Relaxed structures from a DFT study of the Frank partial of interstitial type in GaSb (F-43m)

They can include metastable forms and reference structures, such as a clean host or a free molecule. Learned potentials proposed many of the starting structures, and made any amorphous part.

A clean dipole's atoms and cell (156 Ga and 156 Sb atoms), relaxed in r2SCAN:
312
Lattice="22.5687 -22.9504 -0.0322 22.7853 22.9504 -0.1884 0 0 8.6746" pbc="T T T"
Sb 28.849 10.336 -0.167
Sb 23.731 13.667 -0.161
Sb 25.955 -14.618 -0.064
Ga 28.536 -14.009 -0.065
Sb 28.557 -11.363 -0.059
Sb 20.987 -11.009 -0.053
Ga 31.142 -10.78 -0.062
Ga 23.522 -10.165 -0.054
Sb 31.133 -8.097 -0.051
Sb 23.752 3.102 -0.061
Sb 31.495 3.145 -0.091
Ga 26.319 3.969 -0.072
Ga 18.573 4.07 -0.055
Sb 18.62 6.749 -0.072
Sb 26.32 6.655 -0.112
Ga 21.184 7.523 -0.091
Ga 28.837 7.634 -0.145
Sb 21.205 10.178 -0.114
Ga 23.737 11.019 -0.138
Ga 16.161 11.341 -0.087
Sb 16.162 13.988 -0.109
Ga 18.727 14.629 -0.138
Sb 15.935 -7.629 -0.04
Sb 23.565 -7.515 -0.045
Ga 33.696 -7.473 -0.039
Ga 26.134 -6.747 -0.044
Ga 18.451 -6.637 -0.043
Sb 33.702 -4.779 0.02
Sb 10.993 -4.67 -0.031
Sb 26.198 -4.07 -0.028
Sb 18.496 -3.958 -0.036
Ga 28.778 -3.288 -0.018
Ga 13.394 -3.164 -0.033
Ga 21.06 -3.075 -0.036
Sb 13.647 -0.379 -0.025
Sb 21.16 -0.404 -0.03
Sb 10.169 0.287 -0.044
Ga 23.722 0.429 -0.017
Ga 16.13 0.548 -0.034
Ga 7.986 1.84 -0.045
Sb 16.003 3.269 -0.043
Sb 8.382 4.421 -0.038
Ga 11.025 4.727 -0.038
Sb 11.029 7.422 -0.038
Ga 13.598 8.05 -0.047
Sb 13.585 10.732 -0.044
Sb 28.814 -0.565 0.062
Ga 31.377 0.297 0.168
Ga 35.157 1.537 1.344
Ga 37.856 -1.265 1.845
Sb 37.771 1.309 1.823
Sb 40.261 -2.184 1.896
Ga 42.513 2.25 1.863
Sb 35.128 4.138 1.898
Ga 37.479 5.446 1.899
Ga 32.489 8.161 1.936
Sb 24.855 20.723 1.946
Ga 22.425 21.641 1.94
Sb 37.521 -5.359 1.986
Ga 40.099 -4.793 1.97
Sb 30.141 6.789 2.023
Sb 25.031 10.178 2.031
Sb 32.558 10.841 1.954
Ga 27.539 11.136 2.003
Sb 19.959 13.719 2.03
Sb 27.539 13.798 1.987
Ga 22.476 14.543 2.008
Ga 29.987 14.899 1.961
Sb 22.457 17.181 1.984
Ga 24.932 18.076 1.97
Sb 22.148 -21.631 2.079
Sb 19.719 -18.06 2.09
Sb 27.112 -18.122 2.098
Ga 22.196 -17.163 2.095
Sb 29.759 -14.969 2.105
Sb 14.702 -14.878 2.11
Sb 22.212 -14.532 2.105
Ga 17.159 -13.787 2.107
Ga 24.732 -13.708 2.106
Sb 32.362 -11.81 2.104
Sb 17.191 -11.128 2.119
Sb 24.77 -11.072 2.113
Ga 12.158 -10.797 2.127
Ga 27.341 -10.376 2.111
Ga 19.701 -10.163 2.117
Sb 34.916 -8.512 2.117
Sb 12.24 -8.114 2.132
Sb 27.374 -7.709 2.122
Sb 19.74 -7.501 2.125
Ga 29.952 -7.024 2.121
Ga 14.633 -6.8 2.134
Ga 22.288 -6.628 2.124
Sb 7.177 -5.423 2.148
Sb 30.003 -4.31 2.143
Sb 14.66 -4.066 2.142
Sb 22.348 -3.965 2.132
Ga 17.203 -3.068 2.133
Ga 24.924 -3.147 2.141
Sb 9.265 -1.585 2.104
Ga 6.702 -1.254 2.121
Ga 19.889 0.486 2.143
Ga 12.223 0.77 2.058
Sb 6.616 1.302 2.107
Ga 4.223 2.242 2.118
Sb 27.625 3.084 2.102
Sb 19.872 3.164 2.116
Sb 12.173 3.575 2.128
Ga 22.446 3.98 2.106
Ga 30.178 4.034 2.072
Ga 14.751 4.283 2.128
Ga 7.153 5.353 2.136
Sb 22.474 6.647 2.079
Sb 14.799 6.995 2.12
Ga 25.02 7.512 2.056
Ga 17.367 7.7 2.097
Ga 9.803 8.459 2.133
Sb 17.387 10.366 2.08
Ga 19.948 11.079 2.055
Ga 12.364 11.759 2.131
Ga 14.94 14.961 2.059
Ga 9.575 -4.218 2.156
Ga 32.583 -3.604 2.213
Sb 24.999 -0.47 2.164
Sb 17.349 -0.372 2.151
Ga 27.556 0.382 2.208
Sb 32.633 -0.825 2.371
Ga 34.814 0.294 3.638
Sb 36.494 -1.8 4.027
Sb 41.372 1.323 4.016
Ga 38.945 2.225 3.964
Ga 41.418 -1.291 4.059
Ga 33.755 4.743 4.093
Sb 38.836 4.816 4.059
Sb 33.789 7.438 4.093
Ga 36.169 8.758 4.095
Ga 31.262 11.574 4.128
Sb 31.328 14.241 4.127
Sb 26.171 17.206 4.141
Sb 21.273 20.732 4.106
Ga 36.297 -4.41 4.161
Sb 26.32 6.657 4.225
Ga 21.182 7.521 4.247
Ga 28.837 7.634 4.191
Sb 21.204 10.177 4.224
Sb 28.849 10.336 4.17
Ga 23.736 11.019 4.2
Ga 16.158 11.341 4.249
Sb 23.731 13.667 4.177
Sb 16.16 13.988 4.226
Ga 18.726 14.628 4.198
Ga 26.226 14.574 4.157
Sb 18.74 17.247 4.169
Ga 21.237 18.084 4.15
Ga 23.278 -20.712 4.255
Sb 23.398 -18.072 4.264
Ga 18.499 -17.175 4.258
Ga 25.899 -17.231 4.267
Sb 18.472 -14.555 4.273
Sb 25.955 -14.619 4.273
Ga 28.534 -14.004 4.273
Ga 20.969 -13.648 4.274
Sb 13.458 -11.524 4.295
Sb 28.556 -11.36 4.278
Sb 20.988 -11.007 4.284
Ga 31.141 -10.78 4.275
Ga 15.89 -10.327 4.29
Ga 23.523 -10.163 4.283
Sb 31.131 -8.096 4.286
Sb 15.938 -7.636 4.297
Sb 23.565 -7.513 4.291
Ga 33.694 -7.472 4.298
Ga 10.945 -7.389 4.305
Ga 26.136 -6.747 4.293
Ga 18.452 -6.639 4.295
Ga 5.828 -4.767 4.315
Sb 11.019 -4.692 4.307
Sb 26.201 -4.069 4.308
Sb 18.496 -3.96 4.301
Ga 28.781 -3.288 4.317
Ga 13.378 -3.133 4.306
Ga 21.06 -3.077 4.302
Sb 5.639 -2.168 4.301
Ga 3.198 -1.302 4.302
Sb 21.171 -0.407 4.309
Sb 13.501 -0.329 4.31
Sb 10.047 0.169 4.284
Ga 23.725 0.429 4.324
Ga 16.04 0.529 4.305
Sb 3.126 1.31 4.295
Ga 7.937 1.806 4.289
Sb 23.753 3.103 4.277
Sb 31.496 3.147 4.252
Sb 15.997 3.26 4.294
Ga 26.319 3.971 4.264
Ga 18.568 4.065 4.283
Sb 8.379 4.387 4.298
Ga 11.02 4.712 4.298
Sb 18.618 6.745 4.265
Sb 11.024 7.411 4.3
Ga 13.594 8.045 4.291
Sb 13.583 10.728 4.293
Sb 33.698 -4.777 4.357
Sb 28.84 -0.565 4.386
Ga 31.415 0.297 4.505
Ga 35.271 1.582 5.801
Sb 37.863 1.328 6.135
Sb 40.28 -2.185 6.233
Ga 37.887 -1.247 6.181
Ga 42.478 2.245 6.205
Sb 35.145 4.173 6.235
Ga 37.496 5.455 6.236
Sb 37.529 -5.364 6.328
Ga 40.106 -4.793 6.306
Ga 32.489 8.159 6.273
Sb 32.559 10.84 6.292
Ga 27.539 11.135 6.34
Sb 27.54 13.798 6.324
Ga 22.475 14.544 6.345
Ga 29.987 14.899 6.298
Sb 22.454 17.181 6.322
Ga 24.93 18.076 6.309
Sb 24.848 20.724 6.28
Ga 22.416 21.643 6.275
Sb 22.123 -21.629 6.417
Sb 19.711 -18.063 6.426
Sb 27.115 -18.121 6.435
Ga 22.189 -17.167 6.433
Sb 29.76 -14.968 6.438
Sb 14.711 -14.872 6.447
Sb 22.208 -14.536 6.442
Ga 17.165 -13.782 6.445
Ga 24.728 -13.712 6.443
Sb 32.363 -11.808 6.441
Ga 27.336 -10.382 6.45
Sb 27.624 3.085 6.437
Ga 22.446 3.981 6.442
Ga 30.173 4.038 6.411
Sb 22.474 6.647 6.416
Sb 30.14 6.791 6.361
Ga 25.02 7.511 6.393
Ga 17.367 7.7 6.434
Sb 25.031 10.178 6.368
Sb 17.386 10.367 6.417
Ga 19.947 11.08 6.392
Sb 19.958 13.72 6.368
Ga 14.943 14.957 6.398
Sb 17.194 -11.124 6.457
Sb 24.765 -11.077 6.45
Ga 12.158 -10.796 6.468
Ga 19.703 -10.161 6.455
Sb 34.917 -8.51 6.453
Sb 12.24 -8.114 6.476
Sb 27.366 -7.718 6.46
Sb 19.742 -7.499 6.463
Ga 29.941 -7.036 6.46
Ga 14.633 -6.801 6.464
Ga 22.29 -6.627 6.462
Sb 7.178 -5.423 6.48
Sb 29.985 -4.329 6.481
Ga 9.575 -4.217 6.46
Sb 14.661 -4.068 6.466
Sb 22.35 -3.964 6.471
Ga 17.203 -3.068 6.47
Ga 24.927 -3.146 6.478
Sb 9.275 -1.58 6.483
Ga 6.711 -1.255 6.474
Sb 25.009 -0.469 6.498
Sb 17.349 -0.373 6.459
Ga 27.571 0.383 6.536
Ga 19.888 0.486 6.467
Sb 6.623 1.301 6.475
Ga 4.232 2.243 6.466
Sb 19.872 3.164 6.452
Sb 12.173 3.575 6.47
Ga 14.752 4.283 6.46
Ga 7.155 5.354 6.462
Sb 14.799 6.995 6.457
Ga 9.804 8.46 6.469
Ga 12.364 11.761 6.467
Ga 32.556 -3.631 6.556
Ga 12.237 0.772 6.564
Sb 32.559 -0.873 6.734
Ga 34.75 0.233 7.86
Sb 36.494 -1.786 8.338
Ga 38.917 2.216 8.339
Ga 41.419 -1.292 8.405
Sb 41.356 1.323 8.382
Ga 33.758 4.747 8.43
Sb 38.831 4.809 8.407
Sb 33.79 7.442 8.431
Ga 36.172 8.758 8.43
Sb 21.274 20.732 8.449
Ga 36.298 -4.396 8.487
Ga 31.262 11.575 8.465
Sb 31.328 14.244 8.465
Ga 26.225 14.572 8.493
Sb 18.739 17.248 8.509
Sb 26.173 17.203 8.477
Ga 21.236 18.085 8.49
Ga 23.271 -20.71 8.582
Sb 23.399 -18.071 8.6
Ga 18.498 -17.18 8.599
Ga 25.9 -17.229 8.604
Sb 18.47 -14.559 8.613
Ga 20.967 -13.65 8.613
Sb 13.461 -11.526 8.632
Ga 15.89 -10.322 8.628
Ga 10.937 -7.372 8.642
Sb 5.625 -2.18 8.634
Ga 3.189 -1.302 8.635
Sb 3.114 1.309 8.626
Ga 5.832 -4.776 8.652

A clean dipole's atoms and cell (156 Ga and 156 Sb atoms), relaxed in r2SCAN:
312
Lattice="22.5459 -22.9599 -0.0014 22.7907 22.9599 0.0081 0 0 8.6746" pbc="T T T"
Sb 23.694 -18.086 0.042
Ga 26.194 -17.244 0.028
Sb 18.772 -14.567 0.04
Sb 26.252 -14.632 0.01
Ga 21.269 -13.658 0.024
Sb 13.763 -11.536 0.029
Sb 21.29 -11.016 0.005
Ga 16.194 -10.337 0.017
Sb 8.851 -8.719 0.025
Sb 16.245 -7.646 0.001
Ga 11.253 -7.399 0.019
Ga 6.14 -4.773 0.031
Sb 11.33 -4.701 0.005
Ga 36.598 -4.429 0.014
Ga 3.521 -1.307 0.05
Sb 8.696 4.381 0.023
Sb 29.161 10.336 0.007
Ga 31.574 11.574 0.035
Sb 24.049 13.668 0.012
Ga 19.046 14.629 0.006
Ga 26.542 14.577 0.02
Sb 19.062 17.248 0.029
Sb 26.489 17.209 0.034
Ga 21.558 18.087 0.038
Ga 23.57 -20.726 0.062
Ga 18.796 -17.188 0.063
Sb 5.963 -2.172 0.055
Sb 36.796 -1.818 0.117
Ga 41.718 -1.296 0.099
Sb 10.338 0.147 0.142
Sb 3.443 1.306 0.057
Sb 41.674 1.318 0.142
Ga 8.244 1.802 0.094
Ga 34.058 4.739 0.071
Sb 39.138 4.811 0.095
Sb 34.097 7.434 0.07
Ga 36.478 8.755 0.053
Sb 21.595 20.736 0.079
Ga 39.249 2.221 0.198
Ga 35.156 0.311 0.482
Sb 32.985 -0.797 1.843
Ga 32.904 -3.594 1.993
Ga 27.86 0.378 2.001
Sb 32.659 -11.823 2.124
Ga 27.644 -10.381 2.144
Sb 35.213 -8.524 2.088
Sb 27.681 -7.712 2.122
Ga 30.26 -7.023 2.104
Ga 22.592 -6.636 2.138
Sb 30.319 -4.304 2.075
Sb 14.967 -4.07 2.139
Sb 22.654 -3.972 2.118
Ga 25.23 -3.154 2.094
Ga 17.511 -3.072 2.133
Sb 25.305 -0.476 2.06
Sb 17.658 -0.376 2.083
Ga 20.199 0.482 2.091
Sb 27.933 3.08 2.1
Sb 20.183 3.16 2.117
Sb 12.492 3.579 2.136
Ga 22.756 3.977 2.114
Ga 30.485 4.032 2.114
Ga 15.069 4.285 2.12
Sb 22.786 6.644 2.135
Sb 15.117 6.995 2.125
Ga 25.331 7.511 2.142
Ga 17.684 7.7 2.133
Ga 10.121 8.454 2.134
Sb 17.705 10.366 2.143
Ga 12.683 11.757 2.113
Sb 22.453 -21.646 2.245
Sb 20.019 -18.073 2.229
Ga 22.494 -17.175 2.212
Sb 30.053 -14.981 2.161
Sb 15 -14.895 2.217
Sb 22.513 -14.543 2.193
Ga 17.457 -13.801 2.206
Ga 25.033 -13.717 2.178
Sb 17.494 -11.14 2.188
Sb 25.073 -11.08 2.159
Ga 12.465 -10.806 2.199
Ga 20.003 -10.173 2.172
Sb 12.548 -8.123 2.191
Sb 20.045 -7.51 2.154
Ga 14.94 -6.806 2.164
Sb 7.486 -5.432 2.196
Sb 37.818 -5.367 2.193
Ga 40.396 -4.802 2.194
Ga 9.887 -4.237 2.16
Sb 2.396 -2.232 2.222
Ga 7.002 -1.258 2.248
Ga 12.487 0.776 2.194
Ga 4.528 2.239 2.239
Sb 4.859 4.824 2.2
Ga 7.468 5.351 2.182
Sb 30.45 6.787 2.157
Ga 32.798 8.16 2.228
Sb 25.344 10.178 2.162
Sb 32.87 10.841 2.207
Ga 20.265 11.08 2.155
Ga 27.851 11.136 2.175
Sb 20.279 13.72 2.173
Sb 27.853 13.799 2.188
Ga 22.795 14.546 2.183
Ga 30.301 14.899 2.201
Ga 15.26 14.961 2.161
Sb 22.777 17.184 2.203
Ga 25.253 18.08 2.206
Ga 22.755 21.645 2.241
Sb 40.557 -2.192 2.26
Sb 9.561 -1.608 2.284
Ga 38.147 -1.283 2.306
Sb 6.921 1.299 2.273
Sb 38.026 1.29 2.314
Ga 42.826 2.246 2.285
Sb 35.42 4.116 2.264
Ga 37.773 5.436 2.252
Ga 35.409 1.512 2.881
Ga 31.674 0.3 4.036
Sb 29.116 -0.568 4.146
Ga 33.996 -7.484 4.246
Sb 34.004 -4.789 4.182
Ga 29.084 -3.292 4.237
Sb 13.975 -0.394 4.24
Ga 24.032 0.424 4.243
Sb 26.253 -14.63 4.349
Ga 28.833 -14.02 4.332
Sb 28.855 -11.373 4.313
Sb 21.289 -11.02 4.341
Ga 31.44 -10.79 4.292
Ga 23.823 -10.175 4.326
Sb 31.433 -8.105 4.274
Sb 16.241 -7.636 4.337
Sb 23.868 -7.523 4.306
Ga 26.438 -6.754 4.288
Ga 18.757 -6.644 4.322
Sb 11.302 -4.681 4.349
Sb 26.505 -4.076 4.261
Sb 18.803 -3.964 4.302
Ga 13.704 -3.178 4.32
Ga 21.367 -3.08 4.287
Sb 21.468 -0.409 4.267
Ga 16.452 0.545 4.271
Sb 24.061 3.098 4.279
Sb 31.798 3.146 4.28
Sb 16.318 3.267 4.289
Ga 26.627 3.966 4.275
Ga 18.887 4.068 4.29
Ga 11.342 4.727 4.305
Sb 18.934 6.747 4.301
Sb 26.631 6.653 4.308
Sb 11.346 7.421 4.305
Ga 21.498 7.522 4.306
Ga 29.146 7.634 4.325
Ga 13.915 8.049 4.293
Sb 21.52 10.177 4.323
Sb 29.161 10.336 4.343
Sb 13.904 10.731 4.287
Ga 24.051 11.02 4.332
Ga 16.479 11.34 4.312
Sb 16.482 13.987 4.326
Ga 19.047 14.63 4.342
Ga 23.565 -20.723 4.42
Sb 23.695 -18.084 4.383
Ga 18.792 -17.196 4.393
Ga 26.196 -17.242 4.368
Sb 18.769 -14.574 4.374
Ga 21.266 -13.662 4.359
Sb 13.767 -11.536 4.367
Ga 16.195 -10.329 4.354
Sb 8.851 -8.717 4.362
Ga 11.245 -7.382 4.358
Ga 6.144 -4.783 4.371
Ga 36.6 -4.404 4.372
Sb 5.94 -2.187 4.413
Ga 3.504 -1.308 4.402
Ga 41.721 -1.298 4.42
Sb 10.496 0.304 4.393
Sb 3.429 1.304 4.41
Sb 41.645 1.317 4.427
Ga 8.304 1.844 4.416
Sb 8.698 4.424 4.356
Ga 34.062 4.747 4.409
Sb 39.131 4.799 4.413
Sb 34.1 7.441 4.405
Ga 36.481 8.757 4.394
Ga 31.574 11.574 4.373
Sb 24.048 13.668 4.351
Ga 26.541 14.574 4.359
Sb 19.06 17.25 4.362
Sb 26.49 17.205 4.373
Ga 21.556 18.088 4.371
Sb 21.599 20.736 4.405
Sb 36.797 -1.793 4.5
Ga 39.201 2.204 4.467
Ga 35.04 0.198 5.034
Sb 32.847 -0.892 6.135
Ga 32.853 -3.648 6.322
Ga 12.623 0.77 6.313
Sb 35.216 -8.519 6.427
Ga 30.239 -7.047 6.44
Sb 30.284 -4.34 6.411
Ga 25.236 -3.151 6.432
Sb 25.322 -0.473 6.403
Ga 27.887 0.379 6.355
Ga 20.197 0.482 6.445
Sb 27.931 3.082 6.441
Ga 30.476 4.04 6.45
Ga 22.482 -17.181 6.549
Sb 30.056 -14.979 6.504
Sb 22.505 -14.549 6.53
Ga 17.468 -13.791 6.543
Ga 25.025 -13.724 6.516
Sb 32.66 -11.816 6.463
Sb 17.498 -11.133 6.523
Sb 25.064 -11.088 6.496
Ga 12.464 -10.807 6.533
Ga 27.634 -10.392 6.48
Ga 20.007 -10.169 6.509
Sb 12.549 -8.125 6.522
Sb 27.665 -7.728 6.458
Sb 20.048 -7.507 6.49
Ga 14.941 -6.809 6.51
Ga 22.596 -6.633 6.474
Sb 7.489 -5.43 6.539
Sb 37.834 -5.375 6.524
Ga 40.409 -4.8 6.533
Ga 9.882 -4.215 6.534
Sb 14.971 -4.075 6.496
Sb 22.658 -3.97 6.454
Ga 17.512 -3.074 6.47
Sb 17.659 -0.378 6.459
Sb 20.184 3.16 6.456
Sb 12.489 3.566 6.466
Ga 22.757 3.978 6.452
Ga 15.069 4.28 6.464
Sb 4.866 4.825 6.537
Ga 7.474 5.352 6.534
Sb 22.787 6.645 6.472
Sb 30.447 6.791 6.494
Sb 15.114 6.993 6.462
Ga 25.332 7.511 6.479
Ga 17.682 7.698 6.471
Ga 10.122 8.462 6.475
Sb 25.345 10.178 6.5
Sb 17.702 10.365 6.481
Sb 32.87 10.839 6.545
Ga 20.263 11.079 6.492
Ga 27.852 11.135 6.512
Ga 12.684 11.761 6.452
Sb 20.276 13.72 6.51
Sb 27.855 13.798 6.526
Ga 22.793 14.545 6.52
Ga 30.303 14.901 6.539
Ga 15.265 14.955 6.496
Sb 22.772 17.183 6.539
Ga 25.247 18.08 6.543
Sb 22.404 -21.642 6.579
Sb 20.003 -18.079 6.567
Sb 15.016 -14.884 6.555
Sb 2.373 -2.232 6.566
Sb 40.59 -2.192 6.596
Sb 9.627 -1.572 6.557
Ga 7.057 -1.265 6.562
Ga 38.2 -1.25 6.649
Sb 6.949 1.291 6.571
Ga 4.559 2.237 6.563
Ga 42.76 2.238 6.613
Sb 35.452 4.183 6.601
Ga 37.805 5.453 6.589
Ga 32.799 8.157 6.565
Ga 22.732 21.648 6.581
Sb 38.195 1.324 6.696
Ga 35.613 1.598 7
Ga 31.741 0.298 8.373
Sb 33.997 -4.786 8.521
Sb 29.162 -0.568 8.505
Sb 28.854 -11.369 8.65
Ga 31.439 -10.789 8.632
Sb 31.43 -8.105 8.612
Sb 23.87 -7.52 8.645
Ga 33.992 -7.482 8.585
Ga 26.44 -6.752 8.627
Sb 26.508 -4.074 8.602
Sb 18.804 -3.966 8.64
Ga 29.089 -3.292 8.577
Ga 13.682 -3.132 8.65
Ga 21.368 -3.084 8.623
Sb 21.481 -0.413 8.601
Sb 13.788 -0.322 8.615
Ga 24.033 0.425 8.575
Ga 16.336 0.524 8.603
Sb 24.062 3.099 8.616
Sb 31.801 3.148 8.604
Sb 16.31 3.257 8.627
Ga 26.627 3.969 8.615
Ga 18.881 4.062 8.626
Ga 11.336 4.706 8.649
Sb 18.932 6.742 8.638
Sb 26.631 6.655 8.646
Sb 11.341 7.406 8.637
Ga 21.496 7.52 8.642
Ga 13.91 8.042 8.631
Sb 13.901 10.726 8.624
Ga 28.83 -14.014 8.669
Ga 23.825 -10.172 8.665
Ga 18.758 -6.646 8.659
Ga 29.147 7.634 8.665
Sb 21.52 10.176 8.659
Ga 24.051 11.02 8.669
Ga 16.476 11.34 8.651
Sb 16.48 13.987 8.667

The stacking fault alone (7 Ga and 7 Sb atoms), relaxed in r2SCAN:
14
Lattice="3.7562 0 2.1686 0 24.8263 0 0 0 4.3373" pbc="T T T"
Ga 2.191 9.314 2.169
Sb 2.191 11.97 2.169
Ga 2.191 19.94 2.169
Sb 2.191 22.613 2.169
Sb 3.443 1.326 4.337
Ga 0.939 2.215 4.337
Sb 0.939 4.887 4.337
Ga 3.443 5.777 4.337
Sb 3.443 8.429 4.337
Ga 0.939 12.855 4.337
Sb 0.939 15.511 4.337
Ga 3.443 16.396 4.337
Sb 3.443 19.05 4.337
Ga 3.443 23.501 4.337
